Relaxed surfaces of Sr3Ga2O6 (P21)

Miller indices refer to the conventional cell with roughly a = 10.9 Å, b = 5.0 Å, c = 6.5 Å, beta = 83.0°. A slab's termination, or an adsorbate's site, needn't be the most stable one. Unless it was free, the lattice is the bulk crystal's, which may come from another functional.

A (100) slab (8 Ga, 24 O and 12 Sr atoms), relaxed in r2SCAN with the first 14 atoms held:
44
Lattice="8.2564 0 0 2.0872 7.9883 0 0 0 26.1651" pbc="T T F"
O 8.155 2.94 11.361
O 5.071 6.934 11.361
Sr 1.149 0.694 11.621
Sr 6.321 4.688 11.621
O 4.212 3.581 12.361
O 9.384 7.575 12.361
Sr 1.521 3.925 13.126
Sr 6.693 7.92 13.126
O 2.331 1.61 13.731
O 7.503 5.604 13.731
Sr 4.452 3.059 14.618
Sr 9.624 7.053 14.618
O 5.974 1.111 15.038
O 2.889 5.105 15.038
Sr 1.647 1.176 8.06
O 8.572 3.113 8.383
O 5.281 7.522 8.474
Sr 6.709 1.957 9.37
Sr 3.824 5.774 9.401
O 2.094 7.843 9.519
O 5.065 3.727 9.619
Ga 0.979 3.609 9.989
Ga 6.226 7.541 10.013
O 2.373 2.295 10.099
O 7.59 6.31 10.155
O 1.83 5.095 10.674
Ga 9.253 6.795 10.698
O 4.894 1.062 10.789
Ga 4.028 2.723 10.776
Ga 2.111 0.999 15.429
Ga 7.33 5.08 15.512
O 5.132 7.359 15.46
O 8.219 3.405 15.591
O 5.649 4.615 16.029
O 0.436 0.607 16.071
Ga 7.284 1.908 16.138
Ga 4.274 5.844 16.111
O 3.077 2.078 16.566
O 8.364 6.187 16.679
Sr 1.86 4.095 17.037
Sr 4.725 0.322 17.052
O 3.409 5.904 17.722
O 6.7 1.479 17.82
Sr 10.082 7.517 18.116

A (001) slab (8 Ga, 24 O and 12 Sr atoms), relaxed in r2SCAN:
44
Lattice="5.0466 0 0 0 10.8477 0 0 0 27.3462" pbc="T T F"
Sr 0.231 4.222 7.84
O 2.422 0.461 7.987
O 2.688 4.269 8.089
Ga 0.726 0.479 8.455
O 0.179 2.095 9.008
O 2.038 7.154 9.236
Sr 2.856 9.354 9.343
Ga 2.758 5.544 9.441
O 0.229 9.924 9.507
Sr 2.914 2.405 9.847
O 4.607 5.441 9.835
O 2.1 4.564 10.924
Sr 0.371 7.667 11.117
O 2.767 0.21 11.303
Ga 0.273 4.526 11.299
Sr 0.302 0.68 11.515
O 4.745 2.904 11.832
O 2.663 8.134 11.999
O 0.132 5.689 12.732
Ga 2.985 9.804 12.667
O 4.835 9.733 13.037
Sr 2.676 5.845 13.099
Sr 0.153 3.393 14.247
O 2.312 10.353 14.309
O 2.655 3.549 14.615
Ga 0.462 10.281 14.679
O 0.14 1.103 15.347
O 2.222 6.334 15.514
Sr 2.826 8.558 15.831
Ga 2.797 4.712 16.047
O 0.244 9.028 16.044
Sr 2.895 1.571 16.229
O 4.623 4.674 16.422
O 2.084 3.797 17.511
Sr 0.391 6.832 17.499
O 2.752 10.162 17.84
Ga 0.235 3.694 17.906
Sr 0.332 10.732 18.003
O 4.561 2.084 18.11
O 2.702 7.143 18.338
Ga 3.25 8.759 18.891
O 0.165 4.969 19.258
O 4.945 8.777 19.359
Sr 2.754 5.016 19.507

A (100) slab (4 Ga, 12 O and 6 Sr atoms), relaxed in r2SCAN with the first 10 atoms held:
22
Lattice="5.0466 0 0 0 6.5346 0 0 0 25.4209" pbc="T T F"
O 0.151 2.829 10.646
Sr 0.3 5.393 11.532
O 2.772 5.407 11.953
O 2.333 1.965 12.355
Ga 0.477 2.29 12.379
Ga 3 0.383 13.041
O 4.857 0.707 13.066
O 0.249 3.8 13.468
Sr 2.824 3.814 13.888
O 2.674 6.378 14.775
Sr 0.216 1.834 8.377
O 2.908 1.388 8.471
O 3.157 4.633 8.474
Ga 2.456 6.194 8.798
O 0.764 6.352 9.393
Sr 2.78 3.158 10.209
Sr 0.256 6.049 15.212
O 3.287 2.855 16.028
Ga 4.979 3.013 16.623
O 0.634 4.574 16.947
Sr 2.74 0.838 17.044
O 0.385 1.284 16.95

A (110) slab (12 Ga, 36 O and 18 Sr atoms), relaxed in r2SCAN with the first 22 atoms held:
66
Lattice="6.5346 0 0 1.3362 11.8893 0 0 0 28.2084" pbc="T T F"
Sr 4.268 0.128 12.269
Sr 3.603 6.112 12.288
O 3.309 2.551 12.616
O 6.154 1.816 12.827
O 1.965 8.435 12.785
O 5.407 7.885 13.011
Ga 4.866 2.943 13.54
O 5.523 4.605 13.699
Ga 6.917 8.774 13.68
Sr 1.334 3.76 13.759
Sr 3.814 9.615 13.88
O 6.378 10.481 14.12
O 2.348 0.007 14.331
O 2.829 5.672 14.653
Sr 6.537 0.502 15.018
O 4.561 2.154 15.216
Sr 5.393 6.411 15.164
O 7.242 8.007 15.371
Ga 3.005 1.193 15.506
Ga 2.29 7.103 15.684
O 1.717 2.461 15.916
O 3.8 8.186 15.939
Sr 4.163 2.681 7.932
O 3.387 5.154 7.922
Sr 3.771 8.34 7.978
O 2.15 10.328 8.225
O 6.131 3.962 8.428
O 5.45 9.963 8.526
Ga 4.9 5.265 8.937
Ga 7.064 10.832 8.937
O 5.716 6.871 9.023
O 5.166 0.733 9.171
Sr 1.401 5.689 9.162
Sr 3.869 11.635 9.241
O 2.44 2.163 9.656
O 2.917 7.758 10.164
Sr 6.544 2.585 10.434
O 4.499 4.354 10.589
Sr 5.578 8.571 10.668
O 7.336 10.247 10.776
Ga 3.005 3.327 10.95
Ga 2.34 9.26 11.104
O 1.653 4.522 11.316
O 3.87 10.336 11.341
Sr 3.701 3.987 16.827
Sr 5.583 9.888 16.785
O 3.247 0.451 17.239
O 7.415 11.638 17.315
O 2.003 6.296 17.418
O 5.362 5.716 17.504
Ga 4.841 0.867 18.126
Ga 6.854 6.595 18.186
Sr 1.208 1.889 18.266
O 5.398 2.567 18.277
O 6.459 8.355 18.438
Sr 3.977 7.539 18.573
O 3.67 9.8 18.841
O 2.74 3.595 19.042
Sr 1.278 10.288 19.41
Ga 4.135 11.347 19.589
Ga 2.192 5.142 19.739
O 5.863 11.799 19.722
O 7.02 5.633 19.818
Sr 5.093 4.188 19.981
O 1.345 0.318 20.081
O 3.582 6.011 20.384

A (010) slab (12 Ga, 36 O and 18 Sr atoms), relaxed in r2SCAN with the first 33 atoms held:
66
Lattice="6.5346 0 0 1.3362 10.7651 0 0 0 30.6706" pbc="T T F"
O 3.309 5.01 12.032
O 5.523 7.33 12.141
O 5.906 0.355 12.211
O 6.154 4.435 12.535
O 2.464 0.758 12.649
Sr 1.334 6.59 12.553
O 2.829 8.701 12.551
Sr 4.268 2.669 12.747
Ga 4.866 5.757 12.702
Sr 5.393 9.587 12.701
Ga 2.29 10.434 12.877
O 4.561 5.755 14.555
O 2.348 3.435 14.664
O 1.965 10.41 14.734
O 5.041 2.064 15.075
Sr 6.537 4.175 15.077
O 1.717 6.33 15.058
Sr 2.478 1.178 15.224
Ga 3.005 5.008 15.225
O 5.407 10.008 15.172
Sr 3.603 8.096 15.27
Ga 5.581 0.331 15.401
O 3.309 5.01 17.078
O 5.523 7.33 17.187
O 5.906 0.355 17.257
O 6.154 4.435 17.582
Sr 1.334 6.59 17.6
O 2.829 8.701 17.598
O 2.464 0.758 17.696
Ga 4.866 5.757 17.749
Sr 5.393 9.587 17.748
Sr 4.268 2.669 17.793
Ga 2.29 10.434 17.924
Sr 4.245 2.855 8.317
O 4.654 4.994 9.087
O 2.381 3.383 9.624
O 1.797 10.126 9.68
O 5.759 2.078 9.846
Ga 3.155 5.034 10.14
O 1.909 6.356 10.072
Sr 3.325 8.397 10.124
O 5.115 10.459 10.11
Sr 6.7 4.468 10.16
Ga 5.515 0.242 10.275
Sr 1.818 1.186 10.363
O 2.49 3.45 19.626
O 4.62 5.789 19.616
O 2.035 10.369 19.827
O 5.135 1.839 19.892
Sr 6.609 3.926 20.01
O 1.755 6.311 20.058
Sr 3.45 8.137 20.104
O 5.38 9.825 20.224
Ga 3.067 5.011 20.295
Ga 5.55 0.158 20.444
Sr 2.705 1.269 20.45
O 3.42 5.143 22.144
O 6.508 4.575 22.254
O 7.098 10.735 22.31
O 2.78 8.534 22.43
Ga 2.258 10.248 22.501
Ga 5.1 5.585 22.555
Sr 1.448 6.472 22.63
O 2.313 0.532 22.695
Sr 5.182 9.449 22.957
O 5.654 7.17 23.157
